Relaxed structures from a DFT study of acetylacetone (enol) adsorbed on bare W(110)

They can include metastable forms and reference structures, such as a clean host or a free molecule. Learned potentials proposed many of the starting structures, and made any amorphous part.

A slab (C5H8O2W64), relaxed in r2SCAN+rVV10 with the first 32 atoms held:
79
Lattice="10.9511 0 0 -3.6504 10.3248 0 0 0 28" pbc="T T F"
W 0.913 1.291 5
W 3.65 1.291 5
W 6.388 1.291 5
W 9.126 1.291 5
W 0 3.872 5
W 2.738 3.872 5
W 5.476 3.872 5
W 8.213 3.872 5
W -0.913 6.453 5
W 1.825 6.453 5
W 4.563 6.453 5
W 7.301 6.453 5
W -1.825 9.034 5
W 0.913 9.034 5
W 3.65 9.034 5
W 6.388 9.034 5
W 0 0 7.235
W 2.738 0 7.235
W 5.476 0 7.235
W 8.213 0 7.235
W -0.913 2.581 7.235
W 1.825 2.581 7.235
W 4.563 2.581 7.235
W 7.301 2.581 7.235
W -1.825 5.162 7.235
W 0.913 5.162 7.235
W 3.65 5.162 7.235
W 6.388 5.162 7.235
W -2.738 7.744 7.235
W 0 7.744 7.235
W 2.738 7.744 7.235
W 5.476 7.744 7.235
W 0.914 1.291 9.47
W 3.665 1.282 9.481
W 6.4 1.295 9.503
W 9.121 1.298 9.478
W 0.005 3.877 9.476
W 2.748 3.865 9.471
W 5.49 3.86 9.478
W 8.223 3.881 9.463
W 1.828 6.449 9.474
W -0.913 6.453 9.482
W 4.558 6.455 9.469
W 7.302 6.452 9.47
W -1.828 9.035 9.469
W 0.913 9.02 9.466
W 3.633 9.044 9.495
W 6.376 9.045 9.479
W 0.01 0.008 11.631
W -0.901 2.588 11.621
W 1.814 2.568 11.617
W -1.816 5.161 11.634
W 0.919 5.155 11.637
W 3.659 5.16 11.6
W 6.397 5.173 11.615
W -2.735 7.745 11.647
W -0.016 7.737 11.618
W 5.507 7.718 11.606
W -0.939 10.308 11.624
W 4.561 2.573 11.707
W 7.329 2.608 11.706
W 2.736 7.734 11.681
W 1.771 10.292 11.741
W 4.61 10.288 11.773
C 5.656 1.658 13.614
H 3.963 3.184 13.553
H 3.24 7.412 13.702
C 3.013 9.657 13.721
O 6.978 2.242 13.839
O 4.289 10.209 13.76
C 5.552 0.227 13.922
H 7.569 1.469 14.068
C 4.602 2.524 14.247
C 2.905 8.291 14.335
H 1.074 10.227 14.541
H 1.898 8.08 14.686
H 3.862 1.935 14.787
H 5.078 3.261 14.893
H 3.619 8.217 15.161

A slab (C5H8O2W64), relaxed in r2SCAN+rVV10 with the first 32 atoms held:
79
Lattice="10.9511 0 0 -3.6504 10.3248 0 0 0 28" pbc="T T F"
W 0.913 1.291 5
W 3.65 1.291 5
W 6.388 1.291 5
W 9.126 1.291 5
W 0 3.872 5
W 2.738 3.872 5
W 5.476 3.872 5
W 8.213 3.872 5
W -0.913 6.453 5
W 1.825 6.453 5
W 4.563 6.453 5
W 7.301 6.453 5
W -1.825 9.034 5
W 0.913 9.034 5
W 3.65 9.034 5
W 6.388 9.034 5
W 0 0 7.235
W 2.738 0 7.235
W 5.476 0 7.235
W 8.213 0 7.235
W -0.913 2.581 7.235
W 1.825 2.581 7.235
W 4.563 2.581 7.235
W 7.301 2.581 7.235
W -1.825 5.162 7.235
W 0.913 5.162 7.235
W 3.65 5.162 7.235
W 6.388 5.162 7.235
W -2.738 7.744 7.235
W 0 7.744 7.235
W 2.738 7.744 7.235
W 5.476 7.744 7.235
W 0.914 1.291 9.47
W 3.666 1.282 9.481
W 6.4 1.294 9.503
W 9.122 1.299 9.478
W 0.005 3.877 9.477
W 2.748 3.865 9.471
W 5.49 3.86 9.478
W 8.223 3.881 9.463
W 1.828 6.449 9.473
W -0.914 6.453 9.482
W 4.558 6.455 9.469
W 7.302 6.452 9.47
W -1.828 9.035 9.469
W 0.913 9.019 9.466
W 3.634 9.044 9.495
W 6.376 9.044 9.478
W 0.011 0.007 11.63
W -0.901 2.588 11.621
W 1.814 2.567 11.618
W -1.816 5.161 11.634
W 0.919 5.155 11.637
W 3.658 5.159 11.599
W 6.397 5.172 11.615
W -2.735 7.745 11.646
W -0.016 7.736 11.619
W 5.507 7.718 11.606
W -0.939 10.308 11.623
W 4.561 2.572 11.707
W 7.328 2.607 11.707
W 2.736 7.734 11.681
W 1.772 10.291 11.741
W 4.61 10.288 11.771
C 5.656 1.654 13.615
H 3.97 3.187 13.555
H 3.248 7.408 13.694
C 3.016 9.654 13.719
O 6.978 2.238 13.841
O 4.291 10.207 13.757
C 5.554 0.223 13.924
H 7.57 1.463 14.064
C 4.601 2.518 14.248
C 2.913 8.286 14.331
H 1.077 10.22 14.541
H 1.908 8.071 14.687
H 3.856 1.928 14.78
H 5.076 3.25 14.901
H 3.633 8.214 15.152

A slab (C5H8O2W64), relaxed in r2SCAN+rVV10 with the first 32 atoms held:
79
Lattice="10.9511 0 0 -3.6504 10.3248 0 0 0 28" pbc="T T F"
W 0.913 1.291 5
W 3.65 1.291 5
W 6.388 1.291 5
W 9.126 1.291 5
W 0 3.872 5
W 2.738 3.872 5
W 5.476 3.872 5
W 8.213 3.872 5
W -0.913 6.453 5
W 1.825 6.453 5
W 4.563 6.453 5
W 7.301 6.453 5
W -1.825 9.034 5
W 0.913 9.034 5
W 3.65 9.034 5
W 6.388 9.034 5
W 0 0 7.235
W 2.738 0 7.235
W 5.476 0 7.235
W 8.213 0 7.235
W -0.913 2.581 7.235
W 1.825 2.581 7.235
W 4.563 2.581 7.235
W 7.301 2.581 7.235
W -1.825 5.162 7.235
W 0.913 5.162 7.235
W 3.65 5.162 7.235
W 6.388 5.162 7.235
W -2.738 7.744 7.235
W 0 7.744 7.235
W 2.738 7.744 7.235
W 5.476 7.744 7.235
W 0.913 1.306 9.466
W 3.653 1.29 9.469
W 6.401 1.281 9.478
W 9.143 1.28 9.495
W -0.002 3.876 9.474
W 2.739 3.872 9.482
W 5.474 3.873 9.47
W 8.218 3.87 9.469
W 1.82 6.448 9.477
W 4.553 6.444 9.463
W -0.923 6.46 9.471
W 7.286 6.465 9.478
W -1.84 9.043 9.481
W 0.911 9.034 9.47
W 3.655 9.026 9.478
W 6.376 9.03 9.503
W 2.764 0.017 11.623
W 1.842 2.589 11.619
W 4.56 2.58 11.647
W 7.269 2.608 11.606
W 0.906 5.17 11.637
W 3.641 5.164 11.634
W 6.379 5.153 11.615
W 9.118 5.166 11.599
W 2.726 7.737 11.621
W 0.011 7.757 11.617
W 1.815 10.317 11.63
W 0.053 0.034 11.741
W -0.911 2.591 11.681
W 5.448 7.718 11.707
W -2.736 7.753 11.707
W 8.166 0.037 11.771
H -2.152 7.136 13.555
C 7.121 8.674 13.616
C 9.761 0.674 13.718
H 9.532 2.921 13.693
O 8.485 0.121 13.756
O 5.799 8.09 13.841
C 7.222 10.105 13.924
H 5.208 8.865 14.064
C 8.176 7.81 14.249
C 9.863 2.042 14.33
H 0.749 0.108 14.541
H -0.083 2.255 14.688
H -2.026 8.4 14.775
H 7.701 7.083 14.907
H 9.141 2.115 15.148

A slab (C5H8O2W64), relaxed in rev-vdW-DF2 with the first 32 atoms held:
79
Lattice="10.9873 0 0 -3.6624 10.3589 0 0 0 28.0924" pbc="T T F"
W 0.916 1.295 5.016
W 3.662 1.295 5.016
W 6.409 1.295 5.016
W 9.156 1.295 5.016
W 0 3.885 5.016
W 2.747 3.885 5.016
W 5.494 3.885 5.016
W 8.24 3.885 5.016
W -0.916 6.474 5.016
W 1.831 6.474 5.016
W 4.578 6.474 5.016
W 7.325 6.474 5.016
W -1.831 9.064 5.016
W 0.916 9.064 5.016
W 3.662 9.064 5.016
W 6.409 9.064 5.016
W 0 0 7.259
W 2.747 0 7.259
W 5.494 0 7.259
W 8.24 0 7.259
W -0.916 2.59 7.259
W 1.831 2.59 7.259
W 4.578 2.59 7.259
W 7.325 2.59 7.259
W -1.831 5.179 7.259
W 0.916 5.179 7.259
W 3.662 5.179 7.259
W 6.409 5.179 7.259
W -2.747 7.77 7.259
W 0 7.77 7.259
W 2.747 7.77 7.259
W 5.494 7.77 7.259
W 0.916 1.294 9.498
W 3.679 1.285 9.509
W 6.421 1.298 9.529
W 9.151 1.301 9.507
W 0.006 3.889 9.505
W 2.758 3.876 9.499
W 5.508 3.872 9.507
W 8.25 3.893 9.492
W -0.917 6.474 9.51
W 1.835 6.471 9.503
W 4.574 6.475 9.495
W 7.327 6.473 9.498
W 0.915 9.049 9.494
W -1.834 9.065 9.498
W 3.646 9.074 9.521
W 6.396 9.075 9.506
W 1.822 2.574 11.65
W 3.673 5.175 11.632
W 6.421 5.191 11.65
W 5.521 7.741 11.638
W 0.01 0.01 11.664
W -0.901 2.601 11.658
W 4.579 2.58 11.737
W 7.356 2.615 11.732
W -1.819 5.182 11.67
W 0.923 5.171 11.672
W -2.746 7.771 11.68
W -0.017 7.758 11.655
W 2.744 7.754 11.704
W -0.941 10.338 11.657
W 1.783 10.32 11.768
W 4.623 10.32 11.796
H 3.983 3.218 13.601
C 5.666 1.676 13.66
H 3.267 7.459 13.757
C 3.012 9.701 13.775
O 4.297 10.254 13.798
O 7 2.254 13.878
C 5.563 0.241 13.967
H 7.595 1.458 14.094
C 4.614 2.546 14.301
C 2.914 8.333 14.397
H 1.061 10.27 14.581
H 1.898 8.109 14.742
H 3.863 1.954 14.841
H 5.097 3.281 14.96
H 3.627 8.273 15.237

A slab (C5H8O2W64), relaxed in vdW-DF2 with the first 32 atoms held:
79
Lattice="11.2424 0 0 -3.7475 10.5994 0 0 0 28.7448" pbc="T T F"
W 0.937 1.325 5.133
W 3.747 1.325 5.133
W 6.558 1.325 5.133
W 9.369 1.325 5.133
W 0 3.975 5.133
W 2.811 3.975 5.133
W 5.622 3.975 5.133
W 8.431 3.975 5.133
W -0.937 6.625 5.133
W 1.873 6.625 5.133
W 4.684 6.625 5.133
W 7.495 6.625 5.133
W -1.874 9.274 5.133
W 0.937 9.274 5.133
W 3.747 9.274 5.133
W 6.558 9.274 5.133
W 0 0 7.428
W 2.811 0 7.428
W 5.622 0 7.428
W 8.431 0 7.428
W -0.937 2.65 7.428
W 1.873 2.65 7.428
W 4.684 2.65 7.428
W 7.495 2.65 7.428
W -1.874 5.299 7.428
W 0.937 5.299 7.428
W 3.747 5.299 7.428
W 6.558 5.299 7.428
W -2.811 7.95 7.428
W 0 7.95 7.428
W 2.811 7.95 7.428
W 5.622 7.95 7.428
W 0.937 1.325 9.719
W 3.752 1.316 9.73
W 9.358 1.334 9.737
W 0.009 3.976 9.726
W 2.83 3.959 9.733
W 5.631 3.965 9.732
W 8.445 3.99 9.707
W -0.937 6.625 9.732
W 1.877 6.617 9.724
W 4.686 6.622 9.713
W 7.494 6.634 9.721
W -1.883 9.273 9.724
W 0.926 9.261 9.71
W 3.74 9.287 9.74
W 6.532 9.297 9.737
W 6.568 1.321 9.769
W 11.227 0.025 11.941
W 1.902 2.63 11.945
W -0.915 2.678 11.925
W -1.854 5.324 11.936
W 3.777 5.276 11.939
W 6.566 5.339 11.913
W -0.019 7.931 11.937
W 2.792 7.906 11.914
W 5.598 7.942 11.926
W 8.425 7.96 11.949
W -0.96 10.584 11.926
W 7.546 2.715 11.979
W 0.95 5.29 11.952
W 1.818 10.519 11.99
W 4.693 2.647 12.062
W 4.698 10.57 12.139
C 5.65 2.126 14.148
O 8.008 0.128 14.171
O 7.095 2.65 14.16
C 5.648 0.645 14.41
C 2.98 10.361 14.497
H 7.681 1.975 14.575
H 3.437 8.258 14.781
H 4.731 0.288 14.864
H 4.966 3.964 15.101
H 3.874 2.589 15.318
C 4.923 2.888 15.274
C 2.873 9.06 15.265
H 1.838 8.747 15.395
H 5.39 2.668 16.243
H 3.322 9.217 16.253
